Tetragonal MoZn8 from first principles

This crystal was built from MoPd8 (I4/mmm; itself a constructed crystal) by replacing Pd by Zn.

Method
The DFT code relaxed the cell in r2SCAN, with the DFT code's soft PAW datasets, plane waves to 500 eV, Gaussian smearing of 0.1 eV. A copy was also relaxed with the hybrid HSE06 and PBEsol.

Computing times, on virtual CPUs of a shared Intel Xeon server
Method | k-points | One run
r2SCAN | 9×9×9 | 2.8 min on 1 CPU
PBEsol | 9×9×9 | 2.3 min on 1 CPU
r2SCAN (second run) | 9×9×9 | 2.3 min on 2 CPUs
HSE06 | 9×9×9 | 92 s on 16 CPUs
One run is the wall time to compute the 9-atom cell from scratch, at fixed geometry with those k-points, plus any analysis of its bands, orbitals and charges, which differs between methods.

HSE06 tends to make a metal's bands too wide and its moments too large, so a GGA is often nearer to measurement. The density of states is a broadened average over interpolated bands, and can be 20% or more from the value at the Fermi level itself.

Properties
Method | Formation energy (eV/atom) | Volume per atom (Å³) | Bulk modulus (GPa) | Density of states at E_F (states/eV per atom)
r2SCAN | 0.065 | 14.05 | n/a | 0.35
HSE06 | 0.089 | 14.57 | n/a | 0.28
PBEsol | 0.065 | 13.86 | 119 | 0.41

It has no band gap in r2SCAN, and the states at the Fermi level are mainly Mo d and Zn p. It has none in HSE06 either.

Stability
At 0 K, r2SCAN finds no imaginary vibration at the zone centre, though the machine-learned potential PET-OMat-S finds almost no stiffness against one strain. In r2SCAN it is unstable against its elements.

Structure
The crystal is tetragonal (I4/mmm). Its primitive cell in JSON:
{"lattice_angstrom": [[-4.0981, 4.0981, 1.8829], [4.0981, -4.0981, 1.8829], [4.0981, 4.0981, -1.8829]], "species": ["Mo", "Zn", "Zn", "Zn", "Zn", "Zn", "Zn", "Zn", "Zn"], "fractional": [[0.0, 0.0, 0.0], [0.3291, 0.3291, 0.6581], [0.6709, 0.6709, 0.3419], [0.3291, 0.6709, 0.0], [0.6709, 0.3291, 0.0], [0.0, 0.3361, 0.3361], [0.0, 0.6639, 0.6639], [0.3361, 0.0, 0.3361], [0.6639, 0.0, 0.6639]]}